Relaxed structures: Pm-3m Cu3Au(100) on P-6m2 WC(10-11)

4 cells of Cu3Au(100) on 5 of WC(10-11), with [001] along [10-1-2]; the film is strained by +1.7% and −2.5% in the plane and +0.8% along its normal. The learned potential PET-MAD placed the film on the substrate, for up to three pairs of terminations. DFT then relaxed up to 6 Å on each side of the interface, with the rest of the substrate held and the rest of the film rigid, and the same atoms of each slab alone.

The interface (16 Au, 35 C, 48 Cu and 35 W atoms), relaxed in r2SCAN+rVV10:
134
Lattice="0 7.5774 0 -7.2623 3.7887 0 0 0 40.32" pbc="T T F"
C -2.908 2.945 6.796
C -0.003 2.945 6.796
C -4.36 6.734 6.796
C -1.455 6.734 6.796
C -5.812 10.522 6.796
W -1.45 1.397 7.082
W -5.808 5.185 7.082
W -2.903 5.185 7.082
W -7.26 8.974 7.082
W -4.355 8.974 7.082
C -0.001 0.858 8.638
C -4.358 4.646 8.638
C -1.453 4.646 8.638
C -5.81 8.435 8.638
C -2.905 8.435 8.638
W -2.906 3.023 8.931
W -0.001 3.023 8.931
W -4.358 6.812 8.931
W -1.453 6.812 8.931
W -5.81 10.601 8.931
C -4.359 2.513 10.534
C -1.454 2.513 10.534
C -5.811 6.301 10.534
C -2.906 6.301 10.534
C -0.001 6.301 10.534
W 0 0.901 10.838
W -4.357 4.69 10.838
W -1.452 4.69 10.838
W -5.81 8.479 10.838
W -2.905 8.479 10.838
C -5.81 4.182 12.417
C -2.905 4.182 12.417
C 0 4.182 12.417
C -4.357 7.971 12.417
C -1.452 7.97 12.417
W -4.357 2.566 12.73
W -1.452 2.566 12.73
W -5.81 6.355 12.73
W -2.905 6.355 12.73
W 0 6.355 12.73
C -2.902 2.067 14.303
C -7.261 5.855 14.296
C -4.356 5.855 14.297
C -1.452 5.854 14.303
C -5.808 9.64 14.304
W -5.808 4.234 14.606
W -2.905 4.239 14.608
W 0 4.243 14.607
W -4.354 8.032 14.607
W -1.449 8.027 14.607
C -4.358 3.738 16.197
C -1.46 3.75 16.191
C -5.807 7.53 16.177
C -2.893 7.538 16.193
C -7.257 11.314 16.197
W -2.899 2.123 16.508
W -7.257 5.901 16.478
W -4.357 5.902 16.481
W -1.453 5.913 16.51
W -5.808 9.693 16.516
C -5.81 5.401 17.98
C -1.417 1.643 18.052
C -2.937 5.435 18.061
C -0.004 5.414 18.073
C -4.352 9.202 18.07
W -1.423 3.799 18.32
W -5.812 7.539 18.326
W -2.923 7.592 18.325
W -7.26 3.819 18.352
W -4.35 3.816 18.35
Cu -0.505 2.115 20.131
Cu -0.048 5.384 20.138
Cu -3.754 5.871 20.135
Cu -4.289 9.207 20.123
Cu -2.713 3.562 20.501
Cu -5.803 3.683 20.548
Cu -1.591 7.37 20.503
Cu -5.749 7.26 20.744
Au -2.161 1.681 22.224
Au -2.104 5.458 22.221
Cu -0.374 3.576 22.289
Cu -3.884 7.365 22.294
Au -5.765 5.435 22.395
Au -5.77 9.275 22.35
Cu -3.989 3.577 22.509
Cu -0.289 7.368 22.506
Cu -0.357 1.714 24.196
Cu -2.125 3.574 24.198
Cu -0.341 5.439 24.2
Cu -3.911 5.501 24.195
Cu -5.766 7.365 24.202
Cu -2.145 7.361 24.197
Cu -3.929 9.227 24.198
Cu -5.767 3.561 24.282
Au -2.135 1.675 26.081
Cu -3.95 3.569 26.081
Cu -0.319 3.569 26.081
Au -5.766 5.464 26.081
Au -2.135 5.464 26.081
Cu -3.95 7.358 26.081
Cu -0.319 7.358 26.081
Au -5.766 9.252 26.081
Cu -0.319 1.675 27.959
Cu -5.766 3.569 27.959
Cu -2.135 3.569 27.959
Cu -3.95 5.464 27.959
Cu -0.319 5.464 27.959
Cu -5.766 7.358 27.959
Cu -2.135 7.358 27.959
Cu -3.95 9.252 27.959
Au -2.135 1.674 29.815
Cu -3.95 3.568 29.824
Cu -0.319 3.568 29.824
Au -5.766 5.463 29.815
Au -2.135 5.463 29.815
Cu -3.95 7.357 29.824
Cu -0.319 7.357 29.824
Au -5.766 9.252 29.815
Cu -0.32 1.671 31.694
Cu -5.764 3.567 31.682
Cu -2.133 3.567 31.682
Cu -3.951 5.46 31.694
Cu -0.32 5.46 31.694
Cu -5.764 7.355 31.682
Cu -2.133 7.355 31.682
Cu -3.951 9.248 31.694
Cu -3.951 3.565 33.425
Cu -0.32 3.565 33.425
Cu -3.951 7.354 33.425
Cu -0.32 7.354 33.425
Au -2.137 1.671 33.563
Au -5.768 5.46 33.563
Au -2.137 5.46 33.563
Au -5.768 9.248 33.563

The strained slab of Pm-3m Cu3Au(100) alone (16 Au and 48 Cu atoms), relaxed in r2SCAN+rVV10:
64
Lattice="0 7.5774 0 -7.2623 3.7887 0 0 0 26.88" pbc="T T F"
Cu -0.314 1.705 6.912
Cu -5.762 3.601 6.94
Cu -2.131 3.601 6.94
Cu -3.946 5.494 6.912
Cu -0.314 5.494 6.912
Cu -5.762 7.389 6.94
Cu -2.131 7.389 6.94
Cu -3.946 9.282 6.912
Cu -3.946 3.603 8.735
Cu -0.315 3.603 8.735
Cu -3.946 7.391 8.735
Cu -0.315 7.391 8.735
Au -2.13 1.708 8.751
Au -5.761 5.497 8.751
Au -2.13 5.497 8.751
Au -5.761 9.286 8.751
Cu -0.313 1.71 10.622
Cu -5.761 3.604 10.622
Cu -2.13 3.604 10.622
Cu -3.944 5.499 10.622
Cu -0.313 5.499 10.622
Cu -5.761 7.392 10.622
Cu -2.13 7.392 10.622
Cu -3.944 9.287 10.622
Au -2.127 1.711 12.487
Cu -3.942 3.605 12.487
Cu -0.311 3.605 12.487
Au -5.758 5.499 12.487
Au -2.127 5.499 12.487
Cu -3.942 7.394 12.487
Cu -0.311 7.394 12.487
Au -5.758 9.288 12.487
Cu -0.311 1.711 14.364
Cu -5.758 3.605 14.364
Cu -2.127 3.605 14.364
Cu -3.942 5.499 14.364
Cu -0.311 5.499 14.364
Cu -5.758 7.394 14.364
Cu -2.127 7.394 14.364
Cu -3.942 9.288 14.364
Au -2.127 1.71 16.221
Cu -3.942 3.604 16.23
Cu -0.311 3.604 16.23
Au -5.759 5.499 16.221
Au -2.127 5.499 16.221
Cu -3.942 7.392 16.23
Cu -0.311 7.392 16.23
Au -5.759 9.287 16.221
Cu -0.312 1.707 18.099
Cu -5.756 3.602 18.088
Cu -2.125 3.602 18.088
Cu -3.943 5.495 18.099
Cu -0.312 5.495 18.099
Cu -5.756 7.391 18.088
Cu -2.125 7.391 18.088
Cu -3.943 9.284 18.099
Cu -3.943 3.601 19.831
Cu -0.312 3.601 19.831
Cu -3.943 7.389 19.831
Cu -0.312 7.389 19.831
Au -2.13 1.707 19.968
Au -5.761 5.495 19.968
Au -2.13 5.495 19.968
Au -5.761 9.284 19.968

The interface (16 Au, 35 C, 48 Cu and 35 W atoms), relaxed in r2SCAN+rVV10:
134
Lattice="0 7.5774 0 -7.2623 3.7887 0 0 0 40.32" pbc="T T F"
C -2.908 2.945 6.769
C -0.003 2.945 6.769
C -4.36 6.734 6.769
C -1.455 6.734 6.769
C -5.812 10.522 6.769
W -1.45 1.397 7.055
W -5.808 5.185 7.055
W -2.903 5.185 7.055
W -7.26 8.974 7.055
W -4.355 8.974 7.055
C -0.001 0.858 8.611
C -4.358 4.646 8.611
C -1.453 4.646 8.611
C -5.81 8.435 8.611
C -2.905 8.435 8.611
W -2.906 3.023 8.903
W -0.001 3.023 8.903
W -4.358 6.812 8.903
W -1.453 6.812 8.903
W -5.81 10.601 8.903
C -4.359 2.513 10.507
C -1.454 2.513 10.507
C -5.811 6.301 10.507
C -2.906 6.301 10.507
C -0.001 6.301 10.507
W 0 0.901 10.811
W -4.357 4.69 10.811
W -1.452 4.69 10.811
W -5.81 8.479 10.811
W -2.905 8.479 10.811
C -5.81 4.182 12.389
C -2.905 4.182 12.389
C 0 4.182 12.389
C -4.357 7.971 12.389
C -1.452 7.97 12.389
W -4.357 2.566 12.703
W -1.452 2.566 12.703
W -5.81 6.355 12.703
W -2.905 6.355 12.703
W 0 6.355 12.703
C -2.904 2.062 14.274
C -7.26 5.852 14.268
C -4.358 5.851 14.268
C -1.451 5.85 14.273
C -5.809 9.637 14.282
W -5.809 4.23 14.58
W -2.906 4.234 14.579
W -7.26 8.029 14.582
W -4.356 8.028 14.582
W -1.449 8.023 14.579
C -4.364 3.734 16.178
C -1.459 3.741 16.159
C -5.808 7.531 16.173
C -2.895 7.53 16.159
C -7.254 11.311 16.179
W -7.259 5.897 16.445
W -4.358 5.897 16.445
W -2.906 2.113 16.475
W -1.448 5.902 16.474
W -5.808 9.689 16.506
C -5.809 5.398 17.927
C -1.445 1.618 17.954
C -2.912 5.408 17.955
C -0.003 5.399 18.018
C -4.354 9.189 18.017
W -0.023 0.051 18.335
W -4.332 3.839 18.335
W -1.416 3.774 18.303
W -5.807 7.505 18.343
W -2.938 7.561 18.303
Au -0.337 5.616 20.339
Au -3.999 9.413 20.346
Au -0.337 2.119 20.369
Au -3.989 5.897 20.375
Cu -5.804 3.856 20.574
Cu -1.935 7.64 20.647
Cu -2.387 3.848 20.659
Cu -5.791 7.643 20.954
Cu -2.179 1.956 22.335
Cu -2.146 5.748 22.335
Cu -4.049 3.858 22.391
Cu -0.477 3.874 22.393
Cu -5.797 5.664 22.378
Cu -0.285 7.647 22.394
Cu -3.849 7.661 22.394
Cu -5.798 9.611 22.379
Au -0.358 1.983 24.24
Au -3.97 5.771 24.238
Cu -5.796 7.648 24.166
Cu -5.795 3.868 24.296
Cu -2.191 3.863 24.251
Au -0.347 5.75 24.253
Cu -2.14 7.652 24.258
Au -3.98 9.539 24.252
Cu -2.164 1.973 26.117
Cu -3.98 3.868 26.117
Cu -0.348 3.868 26.117
Cu -5.795 5.762 26.117
Cu -2.164 5.762 26.117
Cu -3.98 7.656 26.117
Cu -0.348 7.656 26.117
Cu -5.795 9.551 26.117
Au -0.348 1.973 27.995
Cu -5.795 3.868 27.995
Cu -2.164 3.868 27.995
Au -3.98 5.762 27.995
Au -0.348 5.762 27.995
Cu -5.795 7.656 27.995
Cu -2.164 7.656 27.995
Au -3.98 9.551 27.995
Cu -2.165 1.971 29.86
Cu -3.987 3.866 29.86
Cu -0.356 3.866 29.86
Cu -5.796 5.76 29.86
Cu -2.165 5.76 29.86
Cu -3.987 7.655 29.86
Cu -0.356 7.655 29.86
Cu -5.796 9.549 29.86
Au -0.349 1.973 31.733
Cu -5.797 3.867 31.74
Cu -2.166 3.866 31.74
Au -3.98 5.761 31.733
Au -0.349 5.761 31.733
Cu -5.797 7.655 31.74
Cu -2.166 7.655 31.74
Au -3.98 9.55 31.733
Cu -3.982 3.864 33.54
Cu -0.351 3.864 33.54
Cu -3.982 7.652 33.54
Cu -0.351 7.652 33.54
Cu -2.166 1.967 33.569
Cu -5.798 5.756 33.569
Cu -2.166 5.756 33.569
Cu -5.798 9.544 33.569

The strained slab of Pm-3m Cu3Au(100) alone (16 Au and 48 Cu atoms), relaxed in r2SCAN+rVV10:
64
Lattice="0 7.5774 0 -7.2623 3.7887 0 0 0 26.88" pbc="T T F"
Au -0.344 1.944 6.886
Au -3.976 5.732 6.886
Au -0.344 5.732 6.886
Au -3.976 9.521 6.886
Cu -5.791 3.838 7.005
Cu -2.16 3.838 7.005
Cu -5.791 7.627 7.005
Cu -2.16 7.627 7.005
Cu -2.16 1.944 8.75
Cu -3.976 3.838 8.762
Cu -0.345 3.838 8.762
Cu -5.791 5.733 8.75
Cu -2.16 5.733 8.75
Cu -3.976 7.627 8.762
Cu -0.345 7.627 8.762
Cu -5.791 9.521 8.75
Au -0.344 1.945 10.644
Cu -5.79 3.839 10.627
Cu -2.159 3.839 10.627
Au -3.975 5.733 10.644
Au -0.344 5.733 10.644
Cu -5.79 7.628 10.627
Cu -2.159 7.628 10.627
Au -3.975 9.522 10.644
Cu -2.159 1.945 12.516
Cu -3.974 3.839 12.516
Cu -0.343 3.839 12.516
Cu -5.79 5.734 12.516
Cu -2.159 5.734 12.516
Cu -3.974 7.628 12.516
Cu -0.343 7.628 12.516
Cu -5.79 9.522 12.516
Au -0.343 1.945 14.393
Cu -5.79 3.839 14.393
Cu -2.159 3.839 14.393
Au -3.974 5.734 14.393
Au -0.343 5.734 14.393
Cu -5.79 7.628 14.393
Cu -2.159 7.628 14.393
Au -3.974 9.522 14.393
Cu -2.16 1.943 16.259
Cu -3.982 3.838 16.259
Cu -0.351 3.838 16.259
Cu -5.791 5.732 16.259
Cu -2.16 5.732 16.259
Cu -3.982 7.627 16.259
Cu -0.351 7.627 16.259
Cu -5.791 9.52 16.259
Au -0.344 1.944 18.132
Cu -5.792 3.838 18.139
Cu -2.161 3.838 18.139
Au -3.975 5.733 18.132
Au -0.344 5.733 18.132
Cu -5.792 7.627 18.139
Cu -2.161 7.627 18.139
Au -3.975 9.522 18.132
Cu -3.977 3.836 19.939
Cu -0.345 3.835 19.939
Cu -3.977 7.624 19.939
Cu -0.345 7.624 19.939
Cu -2.161 1.939 19.967
Cu -5.792 5.728 19.967
Cu -2.161 5.728 19.967
Cu -5.792 9.516 19.967
